Relaxed structures from a DFT study of these cases:
- tris(acetylacetonato)ruthenium adsorbed on a full inhibitor layer of acetic acid (bound by AcOH + OH* → C2H3O2* + H2O; 3.4 per nm²) on amorphous SiO2 with 4.1 OH per nm²
- the reaction [C2H3O2]* + Ru(acac)3 → acac* + [C2H3O2]Ru(acac)2 (Ru(acac)3 = tris(acetylacetonato)ruthenium) at a full inhibitor layer of acetic acid (bound by AcOH + OH* → C2H3O2* + H2O; 3.4 per nm²) on amorphous SiO2 with 4.1 OH per nm²
- the reaction O-H* + Ru(acac)3 → O-Ru(acac)2* + Hacac (Ru(acac)3 = tris(acetylacetonato)ruthenium) at a full inhibitor layer of acetic acid (bound by AcOH + OH* → C2H3O2* + H2O; 3.4 per nm²) on amorphous SiO2 with 4.1 OH per nm²
- tris(acetylacetonato)ruthenium adsorbed on a full inhibitor layer of acetic acid (bound by AcOH + OH* → C2H3O2* + H2O; 3.4 per nm²), less one molecule per cell, on amorphous SiO2 with 4.1 OH per nm²
- the reaction O-H* + Ru(acac)3 → O-Ru(acac)2* + Hacac (Ru(acac)3 = tris(acetylacetonato)ruthenium) at a full inhibitor layer of acetic acid (bound by AcOH + OH* → C2H3O2* + H2O; 3.4 per nm²), less one molecule per cell, on amorphous SiO2 with 4.1 OH per nm²
- the reaction [C2H3O2]* + Ru(acac)3 → acac* + [C2H3O2]Ru(acac)2 (Ru(acac)3 = tris(acetylacetonato)ruthenium) at a full inhibitor layer of acetic acid (bound by AcOH + OH* → C2H3O2* + H2O; 3.4 per nm²), less one molecule per cell, on amorphous SiO2 with 4.1 OH per nm²

They can include metastable forms and reference structures, such as a clean host or a free molecule. Learned potentials proposed many of the starting structures, and made any amorphous part.

A slab (C23H41O70RuSi29, net moment 1 μB), relaxed in r2SCAN+rVV10 with the first 34 atoms held:
164
Lattice="12.0481 0 0 -0.1842 12.0409 0 0 0 30" pbc="T T F"
H 6.495 8.504 6
H 1.397 2.37 6.221
H 5.891 4.253 6.189
H 11.44 11.547 6.236
O 0.269 11.591 6.618
O 0.771 2.226 6.933
O 8.161 3.645 7.092
H 10.633 4.226 7.212
Si 6.606 3.958 7.436
Si 6.571 8.685 7.449
Si 0.771 0.764 7.654
O 7.192 10.182 7.744
H 2.94 4.14 7.884
Si 9.444 3.98 8.027
O 5.941 2.668 8.148
O 7.549 7.546 8.092
O 5.076 8.57 8.086
O 2.237 0.405 8.21
O 6.488 5.182 8.481
O 9.145 0.083 8.704
O 11.695 0.874 8.784
O 9.067 5.368 8.81
O 3.884 10.753 8.875
O 9.703 2.679 8.951
Si 7.654 6.183 8.968
Si 7.948 10.878 9.001
Si 3.326 0.06 9.346
Si 10.2 1.178 9.301
Si 4.285 9.267 9.312
O 8.806 9.659 9.647
O 2.968 8.441 9.835
O 6.863 11.426 10.101
O 5.329 9.28 10.562
O 2.308 11.819 10.685
Si 3.004 4.308 9.327
O 3.022 5.902 9.466
O 4.472 1.163 9.663
Si 5.351 2.522 9.655
O 4.366 3.746 9.988
O 1.787 3.613 10.138
O 7.307 6.466 10.519
Si 2.85 7.025 10.585
O 6.539 2.668 10.757
O 10.338 1.104 10.906
Si 9.208 9.481 11.215
O 1.418 6.767 11.304
O 10.696 10.005 11.482
O 11.74 3.289 11.561
O 4.134 7.046 11.594
Si 1.31 3.322 11.662
O 9.004 7.971 11.744
Si 7.113 11.487 11.713
O 9.048 3.181 11.764
Si 10.463 2.371 11.925
Si 4.967 8.417 11.926
O 7.89 0.895 12.048
Si 7.597 2.476 11.96
Si 7.658 7.091 11.96
Si 2.007 0.294 12.13
O 8.21 10.389 12.093
O 1.976 1.926 12.184
O 0.322 11.829 12.342
O 6.406 7.977 12.525
O 1.752 4.562 12.643
Si 1.22 6.102 12.784
Si 11.428 10.613 12.79
O 5.905 11.246 12.77
O 3.993 9.264 12.893
O 7.929 5.933 13.044
O 2.756 11.618 13.246
O 0.258 9.367 13.324
O 10.76 1.824 13.405
O 7.039 2.868 13.441
O 11.755 6.058 13.392
O 1.958 7.217 13.718
O 10.38 11.255 13.863
Si 3.355 10.295 13.977
H 5.482 4.805 14.164
H 5.251 6.536 14.317
Si 1.154 8.493 14.354
Si 5.911 11.37 14.409
Si 10.272 0.709 14.467
Si 8.54 5.712 14.52
H 3.637 1.65 14.583
O 9.208 4.247 14.562
O 8.701 1.052 14.708
Si 7.349 1.924 14.737
O 6.126 0.879 14.812
H 1.916 1.925 14.838
O 9.683 6.836 14.824
C 5.194 5.594 14.865
Si 11.264 6.528 14.878
O 2.274 9.513 14.898
O 7.167 10.487 15.006
O 4.545 10.743 14.96
H 3.071 3.241 15.136
C 2.913 2.169 15.212
H 4.18 5.432 15.222
H 9.484 3.892 15.429
O 0.063 7.83 15.365
O 7.439 5.932 15.71
H 9.509 9.592 15.687
O 1.574 5.121 15.809
O 11.07 0.79 15.862
O 11.409 5.346 16.032
C 6.143 5.627 16.017
O 7.244 2.809 16.116
C 7.754 10.654 16.232
C 0.56 4.825 16.396
H 10.734 1.409 16.52
H 8.299 8.62 16.501
C 8.777 9.603 16.496
C 3.035 1.677 16.621
O 2.606 0.498 16.822
H 5.53 8.844 16.809
O 9.309 2.949 16.971
O 7.459 11.556 16.971
C 8.109 2.834 17.149
H 0.445 2.856 17.162
H 3.903 3.515 17.249
O 5.845 5.451 17.167
H 9.266 9.793 17.447
C 0.452 3.882 17.545
C 3.59 2.536 17.588
H 11.628 8.193 17.815
C 5.348 8.824 17.89
H 11.584 4.047 18.106
O 1.126 10.163 18.081
H 1.338 3.962 18.171
H 0.79 6.928 18.167
H 3.072 7.488 18.179
H 5.417 7.788 18.217
C 2.873 8.553 18.198
C 1.541 8.952 18.205
C 3.991 9.408 18.151
O 3.956 10.67 18.288
C 0.455 7.936 18.406
H 6.112 9.433 18.371
H 6.835 1.843 18.499
C 7.435 2.756 18.464
H 6.747 3.6 18.534
Ru 2.272 11.691 18.656
H 10.054 0.476 18.811
O 0.729 0.65 18.857
C 3.756 2.254 18.94
H 10.691 2.038 19.307
H 8.162 2.78 19.27
H 4.621 4.199 19.32
O 3.465 1.15 19.519
H 0.165 7.963 19.462
C 10.588 0.996 19.613
C 11.943 0.371 19.782
C 4.291 3.314 19.86
H 9.987 0.935 20.519
H 5.111 2.909 20.457
O 2.184 10.847 20.464
H 3.502 3.595 20.563
C -0.047 11.585 20.887
C 1.136 10.9 21.191
H 11.194 11.489 21.599
H 1.5 9.097 22.263
C 1.24 10.135 22.48
H 0.318 10.168 23.056
H 2.054 10.547 23.079

A slab (C23H41O70RuSi29, net moment 1 μB), relaxed in r2SCAN+rVV10 with the first 34 atoms held:
164
Lattice="12.0481 0 0 -0.1842 12.0409 0 0 0 30" pbc="T T F"
H 6.495 8.504 6
H 1.397 2.37 6.221
H 5.891 4.253 6.189
H 11.44 11.547 6.236
O 0.269 11.591 6.618
O 0.771 2.226 6.933
O 8.161 3.645 7.092
H 10.633 4.226 7.212
Si 6.606 3.958 7.436
Si 6.571 8.685 7.449
Si 0.771 0.764 7.654
O 7.192 10.182 7.744
H 2.94 4.14 7.884
Si 9.444 3.98 8.027
O 5.941 2.668 8.148
O 7.549 7.546 8.092
O 5.076 8.57 8.086
O 2.237 0.405 8.21
O 6.488 5.182 8.481
O 9.145 0.083 8.704
O 11.695 0.874 8.784
O 9.067 5.368 8.81
O 3.884 10.753 8.875
O 9.703 2.679 8.951
Si 7.654 6.183 8.968
Si 7.948 10.878 9.001
Si 3.326 0.06 9.346
Si 10.2 1.178 9.301
Si 4.285 9.267 9.312
O 8.806 9.659 9.647
O 2.968 8.441 9.835
O 6.863 11.426 10.101
O 5.329 9.28 10.562
O 2.308 11.819 10.685
Si 3 4.306 9.329
O 2.992 5.9 9.474
O 4.469 1.168 9.665
Si 5.351 2.527 9.657
O 4.369 3.754 9.983
O 1.795 3.598 10.152
O 7.303 6.476 10.509
Si 2.846 7.027 10.591
O 6.535 2.674 10.764
O 10.335 1.102 10.905
Si 9.214 9.492 11.213
O 1.418 6.78 11.329
O 10.701 10.021 11.48
O 11.74 3.283 11.561
O 4.138 7.038 11.587
Si 1.31 3.317 11.674
O 9.016 7.982 11.733
Si 7.113 11.49 11.71
O 9.045 3.181 11.773
Si 10.459 2.37 11.922
Si 7.679 7.089 11.945
Si 4.98 8.401 11.925
Si 7.589 2.483 11.973
Si 2.021 0.294 12.138
O 7.878 0.899 12.052
O 8.219 10.401 12.092
O 1.977 1.926 12.214
O 0.341 11.817 12.361
O 6.42 7.956 12.523
O 1.738 4.562 12.656
Si 1.216 6.103 12.802
Si 11.429 10.612 12.796
O 5.899 11.23 12.756
O 3.993 9.251 12.884
O 8.03 5.903 12.972
O 0.235 9.35 13.337
O 2.779 11.627 13.255
O 10.756 1.824 13.401
O 11.758 6.059 13.435
O 7.043 2.875 13.456
O 1.952 7.211 13.749
O 10.389 11.258 13.876
Si 3.368 10.286 13.966
Si 1.144 8.493 14.366
Si 5.914 11.355 14.393
Si 10.263 0.715 14.464
Si 8.537 5.739 14.487
O 8.692 1.046 14.704
Si 7.341 1.924 14.748
O 9.132 4.255 14.685
O 6.13 0.861 14.792
H 3.837 1.781 14.759
O 9.682 6.846 14.839
Si 11.265 6.542 14.918
O 2.268 9.522 14.888
O 7.18 10.465 14.97
O 4.559 10.712 14.958
H 2.282 2.515 15.142
H 3.72 3.527 15.149
C 3.351 2.529 15.38
O 7.184 6.09 15.382
O 0.067 7.843 15.407
H 9.442 4.01 15.573
H 9.596 9.719 15.762
O 11.044 0.827 15.87
O 1.563 5.174 16.008
O 11.383 5.358 16.069
O 7.205 2.765 16.155
C 7.735 10.625 16.202
H 8.379 8.597 16.317
H 10.638 1.454 16.486
C 0.513 4.854 16.513
C 8.78 9.598 16.478
C 7.149 5.946 16.721
C 3.516 2.176 16.827
H 5.029 5.826 16.752
H 3.002 8.006 16.854
O 7.41 11.515 16.947
O 3.552 0.938 17.092
O 9.236 2.701 17.102
H 5.677 7.414 17.108
C 8.028 2.678 17.226
H 0.653 2.897 17.329
C 5.828 6.345 17.282
H 3.541 4.221 17.394
O 8.102 5.552 17.352
H 9.154 9.707 17.492
C 0.329 3.894 17.642
C 3.596 3.214 17.781
C 2.818 8.124 17.925
H 11.341 3.863 17.967
H 1.738 8.141 18.07
O 2.686 10.45 18.198
H 5.789 6.132 18.346
H 10.719 12.037 18.287
H 3.253 7.268 18.437
C 3.419 9.418 18.395
H 6.807 1.579 18.541
C 7.289 2.563 18.506
H 6.488 3.302 18.532
H 0.988 4.177 18.463
O 1.391 0.666 18.764
Ru 3.328 0.192 18.957
H 11.019 1.609 18.966
C 4.695 9.423 18.962
H 5.163 8.461 19.116
C 11.137 0.55 19.199
C 3.71 3.067 19.157
O 5.089 11.76 19.157
H 7.965 2.686 19.348
C 5.464 10.553 19.289
H 7.521 11.085 19.378
H 3.721 5.206 19.472
C 0.509 0.26 19.594
H 7.22 9.357 19.694
O 3.714 1.961 19.808
C 6.846 10.369 19.844
H 10.429 0.274 19.978
C 3.86 4.282 20.029
H 4.854 4.285 20.485
H 3.139 4.233 20.847
O 2.95 11.451 20.781
C 0.572 11.627 20.798
H 6.818 10.576 20.918
C 1.814 11.271 21.334
H 11.752 11.378 21.393
H 2.417 9.671 22.605
C 1.883 10.619 22.686
H 0.897 10.446 23.111
H 2.46 11.254 23.361

A slab (C8H20O64Si29), relaxed in r2SCAN+rVV10 with the first 34 atoms held:
121
Lattice="12.0481 0 0 -0.1842 12.0409 0 0 0 27.5" pbc="T T F"
H 6.495 8.504 6
H 1.397 2.37 6.221
H 5.891 4.253 6.189
H 11.44 11.547 6.235
O 0.269 11.591 6.618
O 0.771 2.226 6.933
O 8.161 3.645 7.092
H 10.633 4.226 7.212
Si 6.606 3.958 7.436
Si 6.571 8.685 7.449
Si 0.771 0.764 7.654
O 7.192 10.182 7.743
H 2.94 4.14 7.884
Si 9.444 3.98 8.027
O 5.941 2.668 8.148
O 7.549 7.546 8.092
O 5.076 8.57 8.086
O 2.237 0.405 8.21
O 6.488 5.182 8.481
O 9.145 0.083 8.704
O 11.695 0.874 8.784
O 9.067 5.368 8.81
O 3.884 10.753 8.875
O 9.703 2.679 8.951
Si 7.654 6.183 8.968
Si 7.948 10.878 9
Si 3.326 0.06 9.347
Si 10.2 1.178 9.301
Si 4.285 9.267 9.312
O 8.806 9.659 9.647
O 2.968 8.441 9.835
O 6.863 11.426 10.101
O 5.329 9.28 10.562
O 2.308 11.819 10.685
Si 3 4.297 9.327
O 3.001 5.892 9.47
O 4.471 1.164 9.661
Si 5.352 2.522 9.656
O 4.369 3.749 9.986
O 1.789 3.572 10.126
O 7.313 6.46 10.521
Si 2.843 7.024 10.582
O 6.537 2.659 10.762
O 10.34 1.101 10.905
Si 9.201 9.482 11.217
O 1.41 6.782 11.301
O 10.687 10.009 11.492
O 11.741 3.28 11.567
O 4.134 7.04 11.584
Si 1.312 3.311 11.657
O 9.007 7.971 11.742
Si 7.106 11.489 11.712
O 9.047 3.18 11.755
Si 10.459 2.367 11.924
Si 4.97 8.406 11.921
Si 7.6 2.471 11.962
Si 7.668 7.084 11.962
Si 2.004 0.289 12.133
O 7.9 0.89 12.052
O 8.194 10.382 12.093
O 1.968 1.92 12.207
O 0.321 11.813 12.346
O 6.408 7.962 12.521
O 1.762 4.569 12.601
Si 1.226 6.101 12.777
Si 11.419 10.606 12.803
O 5.881 11.268 12.753
O 3.997 9.256 12.888
O 7.968 5.932 13.044
O 2.748 11.615 13.255
O 10.734 1.817 13.408
O 7.049 2.862 13.445
O 11.759 6.065 13.381
O 0.227 9.354 13.356
O 1.967 7.228 13.698
O 10.378 11.254 13.882
Si 3.353 10.285 13.966
H 5.606 4.774 14.084
H 5.173 6.464 14.259
Si 1.151 8.478 14.359
Si 5.893 11.379 14.393
Si 10.251 0.705 14.473
Si 8.553 5.699 14.528
O 9.205 4.223 14.565
O 8.682 1.036 14.735
Si 7.339 1.923 14.749
O 6.113 0.884 14.813
C 5.215 5.511 14.789
Si 11.299 6.491 14.891
O 9.717 6.791 14.873
O 2.267 9.512 14.895
O 7.154 10.476 14.945
O 4.529 10.752 14.956
H 4.217 5.233 15.119
H 9.506 3.88 15.425
O 0.098 7.789 15.397
O 1.612 4.977 15.474
O 7.433 5.935 15.69
H 9.448 9.566 15.709
O 11.04 0.821 15.878
O 11.503 5.259 15.991
C 6.119 5.647 15.969
O 7.217 2.812 16.131
C 0.662 4.662 16.15
C 7.643 10.566 16.22
H 8.224 8.539 16.428
H 10.639 1.448 16.494
C 8.681 9.53 16.484
H 0.743 2.63 16.687
O 9.285 2.919 16.989
O 7.252 11.4 16.994
O 5.782 5.568 17.116
C 8.079 2.908 17.161
C 0.674 3.596 17.194
H 9.118 9.684 17.467
H 11.826 3.616 17.809
H 1.573 3.708 17.799
H 6.751 3.92 18.43
C 7.398 3.04 18.471
H 6.756 2.17 18.624
H 8.127 3.128 19.27

A slab (C8H20O64Si29), relaxed in r2SCAN+rVV10 with the first 34 atoms held:
121
Lattice="12.0481 0 0 -0.1842 12.0409 0 0 0 27.5" pbc="T T F"
H 6.495 8.504 6
H 1.397 2.37 6.221
H 5.891 4.253 6.189
H 11.44 11.547 6.235
O 0.269 11.591 6.618
O 0.771 2.226 6.933
O 8.161 3.645 7.092
H 10.633 4.226 7.212
Si 6.606 3.958 7.436
Si 6.571 8.685 7.449
Si 0.771 0.764 7.654
O 7.192 10.182 7.743
H 2.94 4.14 7.884
Si 9.444 3.98 8.027
O 5.941 2.668 8.148
O 7.549 7.546 8.092
O 5.076 8.57 8.086
O 2.237 0.405 8.21
O 6.488 5.182 8.481
O 9.145 0.083 8.704
O 11.695 0.874 8.784
O 9.067 5.368 8.81
O 3.884 10.753 8.875
O 9.703 2.679 8.951
Si 7.654 6.183 8.968
Si 7.948 10.878 9
Si 3.326 0.06 9.347
Si 10.2 1.178 9.301
Si 4.285 9.267 9.312
O 8.806 9.659 9.647
O 2.968 8.441 9.835
O 6.863 11.426 10.101
O 5.329 9.28 10.562
O 2.308 11.819 10.685
Si 3.003 4.297 9.328
O 2.996 5.89 9.479
O 4.47 1.164 9.662
Si 5.354 2.52 9.658
O 4.374 3.749 9.987
O 1.794 3.57 10.129
O 7.308 6.463 10.519
Si 2.843 7.026 10.587
O 6.536 2.643 10.77
O 10.34 1.1 10.905
Si 9.2 9.479 11.215
O 1.412 6.791 11.315
O 10.687 10.011 11.482
O 11.741 3.281 11.565
O 4.135 7.04 11.587
Si 1.312 3.315 11.658
O 9.008 7.969 11.739
Si 7.109 11.486 11.712
O 9.045 3.179 11.753
Si 10.458 2.371 11.919
Si 4.973 8.406 11.921
Si 7.602 2.464 11.971
Si 7.668 7.083 11.961
Si 2.005 0.295 12.131
O 7.909 0.882 12.073
O 8.196 10.378 12.093
O 1.969 1.924 12.211
O 0.32 11.823 12.354
O 6.409 7.963 12.523
O 1.759 4.572 12.605
O 5.88 11.259 12.745
Si 1.224 6.103 12.788
Si 11.416 10.61 12.79
O 3.994 9.256 12.887
O 7.969 5.928 13.036
O 0.235 9.365 13.344
O 2.746 11.623 13.258
O 10.73 1.822 13.403
O 11.759 6.075 13.394
O 7.069 2.858 13.455
O 1.969 7.225 13.717
O 10.37 11.252 13.874
Si 3.358 10.29 13.961
H 5.601 4.794 14.101
H 5.099 6.458 14.337
Si 1.152 8.487 14.354
Si 5.905 11.37 14.386
Si 10.268 0.714 14.476
Si 8.545 5.725 14.532
O 9.19 4.253 14.622
O 6.153 0.868 14.808
O 8.728 1.079 14.823
Si 7.357 1.937 14.774
C 5.199 5.492 14.837
O 9.705 6.832 14.848
Si 11.283 6.519 14.896
O 2.263 9.527 14.893
O 7.169 10.46 14.925
O 4.535 10.755 14.951
H 4.224 5.16 15.186
O 0.088 7.822 15.392
H 9.39 3.922 15.53
O 1.558 4.91 15.49
O 7.416 6.011 15.674
H 9.425 9.559 15.729
O 11.083 0.86 15.869
H 11.847 0.298 16.005
O 11.474 5.328 16.027
C 6.134 5.635 15.994
O 7.166 2.829 16.131
C 0.606 4.679 16.197
C 7.589 10.516 16.227
H 8.228 8.515 16.461
C 8.659 9.518 16.504
H 11.877 2.909 17.044
O 7.112 11.289 17.016
O 9.149 3.257 17.087
O 5.844 5.497 17.147
C 7.977 2.978 17.209
C 0.551 3.687 17.305
H 1.536 3.259 17.466
H 9.083 9.691 17.488
H 0.181 4.166 18.211
H 6.841 1.782 18.516
C 7.257 2.792 18.493
H 6.424 3.497 18.524
H 7.93 2.952 19.329

A slab (C23H41O70RuSi29, net moment 1 μB), relaxed in r2SCAN+rVV10 with the first 34 atoms held:
164
Lattice="12.0481 0 0 -0.1842 12.0409 0 0 0 30" pbc="T T F"
H 6.495 8.504 6
H 1.397 2.37 6.221
H 5.891 4.253 6.189
H 11.44 11.547 6.235
O 0.269 11.591 6.618
O 0.771 2.226 6.933
O 8.161 3.645 7.092
H 10.633 4.226 7.212
Si 6.606 3.958 7.436
Si 6.571 8.685 7.449
Si 0.771 0.764 7.654
O 7.192 10.182 7.744
H 2.94 4.14 7.884
Si 9.444 3.98 8.027
O 5.941 2.668 8.148
O 7.549 7.546 8.092
O 5.076 8.57 8.086
O 2.237 0.405 8.21
O 6.488 5.182 8.481
O 9.145 0.083 8.704
O 11.695 0.874 8.784
O 9.067 5.368 8.81
O 3.884 10.753 8.875
O 9.703 2.679 8.951
Si 7.654 6.183 8.968
Si 7.948 10.878 9.001
Si 3.326 0.06 9.346
Si 10.2 1.178 9.301
Si 4.285 9.267 9.312
O 8.806 9.659 9.647
O 2.968 8.441 9.835
O 6.863 11.426 10.101
O 5.329 9.28 10.562
O 2.308 11.819 10.685
Si 3.002 4.302 9.325
O 3.035 5.897 9.465
O 4.478 1.158 9.663
Si 5.354 2.519 9.656
O 4.361 3.735 9.993
O 1.772 3.607 10.12
O 7.331 6.455 10.529
Si 2.842 7.022 10.578
O 6.546 2.661 10.755
O 10.328 1.095 10.908
Si 9.206 9.495 11.216
O 1.396 6.757 11.269
O 10.679 10.056 11.469
O 11.742 3.251 11.583
O 4.123 7.047 11.596
Si 1.308 3.319 11.651
O 9.029 7.98 11.744
Si 7.109 11.489 11.709
O 9.058 3.169 11.774
Si 4.979 8.405 11.918
Si 10.464 2.336 11.963
Si 7.606 2.473 11.96
Si 7.694 7.087 11.964
Si 1.994 0.318 12.119
O 7.888 0.889 12.064
O 8.18 10.369 12.097
O 2.015 1.947 12.182
O 0.295 11.899 12.322
O 6.418 7.953 12.514
O 1.752 4.576 12.604
O 5.881 11.26 12.748
Si 1.206 6.106 12.76
Si 11.399 10.683 12.777
O 4.028 9.27 12.897
O 8.01 5.95 13.063
O 2.734 11.627 13.238
O 0.289 9.452 13.258
O 10.732 1.801 13.447
O 7.039 2.878 13.435
O 11.746 6.068 13.395
O 1.945 7.273 13.635
Si 3.355 10.307 13.944
O 10.349 11.266 13.864
H 5.555 4.924 13.986
H 5.366 6.649 14.216
Si 1.147 8.545 14.269
Si 5.887 11.389 14.377
H 3.762 1.745 14.544
Si 8.589 5.653 14.537
Si 10.272 0.709 14.567
H 2.852 3.254 14.583
O 9.276 4.201 14.587
Si 7.339 1.936 14.738
C 5.243 5.683 14.707
O 6.118 0.885 14.8
O 8.68 1.072 14.767
Si 11.319 6.537 14.9
O 2.29 9.51 14.873
H 4.204 5.537 14.989
O 9.725 6.755 14.958
O 7.074 10.449 15.009
O 4.503 10.803 14.956
C 3.472 2.585 15.177
O 0.066 7.903 15.296
O 1.772 5.209 15.372
H 4.373 3.099 15.505
H 9.429 3.847 15.495
O 7.447 5.826 15.701
C 6.115 5.65 15.917
O 10.947 0.774 15.973
O 1.547 1.584 16.06
O 7.098 2.845 16.088
O 11.739 5.505 16.139
H 8.172 8.432 16.175
C 2.693 2.062 16.338
C 1.025 5.287 16.317
C 7.212 10.32 16.368
H 6.448 8.37 16.528
C 7.379 8.894 16.759
H 10.987 10.198 16.832
O 0.463 10.814 16.844
O 5.724 5.53 17.049
O 9.028 3.363 17.093
O 7.156 11.264 17.113
C 7.863 3.048 17.175
O 10.372 9.486 17.176
H 2.936 11.021 17.343
Ru 0.273 0.794 17.384
C 3.261 2.082 17.627
C 1.071 10.015 17.631
H 4.229 2.555 17.717
C 1.471 5.192 17.733
H 2.552 5.311 17.771
H 7.588 8.813 17.821
H 3.064 9.298 17.765
H 9.831 7.016 17.878
O 11.783 2.591 18.008
C 11.075 8.733 17.981
C 2.514 10.224 17.951
H 1.199 4.205 18.109
C 0.374 8.932 18.204
H 0.965 5.94 18.341
C 7.104 2.881 18.444
H 6.282 3.599 18.442
H 6.684 1.873 18.471
H 10.766 4.811 18.497
C 10.293 7.656 18.635
O 10.925 11.872 18.635
O 1.644 0.809 18.832
C 2.745 1.472 18.764
H 0.9 8.259 18.866
C 10.996 2.767 19.005
H 2.625 10.473 19.009
H 9.48 8.1 19.214
H 7.755 3.046 19.297
H 10.915 7.053 19.291
C 10.8 4.202 19.396
C 10.368 0.404 19.5
H 8.512 11.156 19.583
C 10.325 1.779 19.729
C 3.526 1.495 20.045
H 4.389 2.154 19.984
H 9.881 4.337 19.965
H 11.639 4.536 20.014
H 3.869 0.484 20.28
C 9.289 11.517 20.264
H 9.676 2.121 20.523
H 9.862 10.653 20.606
H 2.878 1.811 20.865
H 8.817 12.004 21.115

A slab (C18H33O68RuSi29, net moment 1 μB), relaxed in r2SCAN+rVV10 with the first 34 atoms held:
149
Lattice="12.0481 0 0 -0.1842 12.0409 0 0 0 30" pbc="T T F"
H 6.495 8.504 6
H 1.397 2.37 6.221
H 5.891 4.253 6.189
H 11.44 11.547 6.236
O 0.269 11.591 6.618
O 0.771 2.226 6.933
O 8.161 3.645 7.092
H 10.633 4.226 7.212
Si 6.606 3.958 7.436
Si 6.571 8.685 7.449
Si 0.771 0.764 7.654
O 7.192 10.182 7.744
H 2.94 4.14 7.884
Si 9.444 3.98 8.027
O 5.941 2.668 8.148
O 7.549 7.546 8.092
O 5.076 8.57 8.086
O 2.237 0.405 8.21
O 6.488 5.182 8.481
O 9.145 0.083 8.704
O 11.695 0.874 8.784
O 9.067 5.368 8.81
O 3.884 10.753 8.875
O 9.703 2.679 8.951
Si 7.654 6.183 8.968
Si 7.948 10.878 9.001
Si 3.326 0.06 9.346
Si 10.2 1.178 9.301
Si 4.285 9.267 9.312
O 8.806 9.659 9.647
O 2.968 8.441 9.835
O 6.863 11.426 10.101
O 5.329 9.28 10.562
O 2.308 11.819 10.685
Si 3.003 4.305 9.333
O 3.03 5.901 9.473
O 4.477 1.161 9.665
Si 5.359 2.52 9.663
O 4.366 3.74 9.99
O 1.784 3.626 10.161
O 7.305 6.466 10.519
Si 2.85 7.026 10.588
O 6.534 2.668 10.789
O 10.353 1.091 10.904
Si 9.216 9.469 11.203
O 1.419 6.764 11.308
O 10.727 9.961 11.387
O 11.749 3.259 11.62
O 4.129 7.055 11.605
Si 1.315 3.328 11.688
O 9.013 7.961 11.743
Si 7.124 11.483 11.712
O 9.074 3.16 11.763
Si 4.972 8.42 11.927
O 7.923 0.883 12.028
Si 10.476 2.325 11.965
Si 7.626 2.461 11.967
Si 7.664 7.089 11.958
Si 2.008 0.313 12.124
O 8.208 10.368 12.08
O 2.003 1.942 12.21
O 0.319 11.847 12.298
O 6.41 7.973 12.523
O 1.752 4.575 12.666
Si 11.458 10.583 12.687
Si 1.23 6.118 12.798
O 5.909 11.299 12.777
O 4.015 9.29 12.895
O 7.937 5.927 13.04
O 0.358 9.371 13.188
O 2.753 11.653 13.253
O 10.739 1.743 13.439
O 11.773 6.096 13.425
O 7.13 2.822 13.487
O 1.985 7.24 13.713
O 10.349 11.138 13.721
Si 3.361 10.325 13.96
H 5.511 4.816 14.099
H 5.411 6.552 14.32
Si 1.175 8.532 14.299
O 9.395 4.266 14.414
Si 5.916 11.381 14.419
Si 10.315 0.547 14.465
Si 8.614 5.675 14.479
O 8.723 0.866 14.701
Si 7.463 1.846 14.752
H 2.306 3.254 14.8
C 5.277 5.596 14.828
O 9.686 6.854 14.825
O 6.183 0.875 14.903
Si 11.277 6.608 14.896
O 2.277 9.55 14.889
O 7.16 10.425 14.929
O 4.524 10.799 14.964
H 3.599 2.073 15.167
H 9.825 3.891 15.196
H 4.252 5.495 15.174
O 0.047 7.954 15.319
C 2.819 2.706 15.588
O 7.537 5.734 15.706
O 11.086 0.42 15.831
H 9.502 9.83 15.756
O 1.67 5.476 15.89
C 6.216 5.508 15.987
O 7.526 2.753 16.145
O 11.497 5.543 16.146
H 3.29 3.45 16.237
C 7.52 10.431 16.245
C 1.845 1.896 16.388
H 8.48 8.557 16.401
C 8.737 9.615 16.502
H 3.261 0.339 16.574
O 0.697 2.438 16.598
C 0.72 5.371 16.622
O 9.686 2.725 16.7
C 2.264 0.648 16.857
C 8.504 2.821 17.043
O 5.899 5.287 17.123
O 6.873 11.039 17.063
Ru 11.268 1.426 17.504
H 9.113 9.817 17.5
H 3.016 10.425 17.749
C 1.374 11.819 17.688
H 1.396 9.7 17.82
C 0.763 5.144 18.089
C 2.011 10.541 18.147
O 0.186 11.998 18.127
O 9.761 0.408 18.359
C 8.033 3.072 18.422
H 7.45 3.999 18.408
H 0.027 4.403 18.39
H 1.76 4.83 18.385
H 0.515 6.089 18.58
H 7.35 2.272 18.714
H 8.871 3.136 19.109
O 11.572 2.404 19.229
H 2.042 10.518 19.238
H 7.657 11.161 19.253
C 9.628 0.226 19.613
C 8.434 11.234 20.013
H 8.931 10.261 20.072
C 11.217 1.976 20.383
C 10.328 0.928 20.608
H 8.005 11.447 20.992
H 11.578 3.791 21.44
H 0.854 2.64 21.493
C 11.814 2.729 21.534
H 10.1 0.682 21.635
H 11.458 2.364 22.495
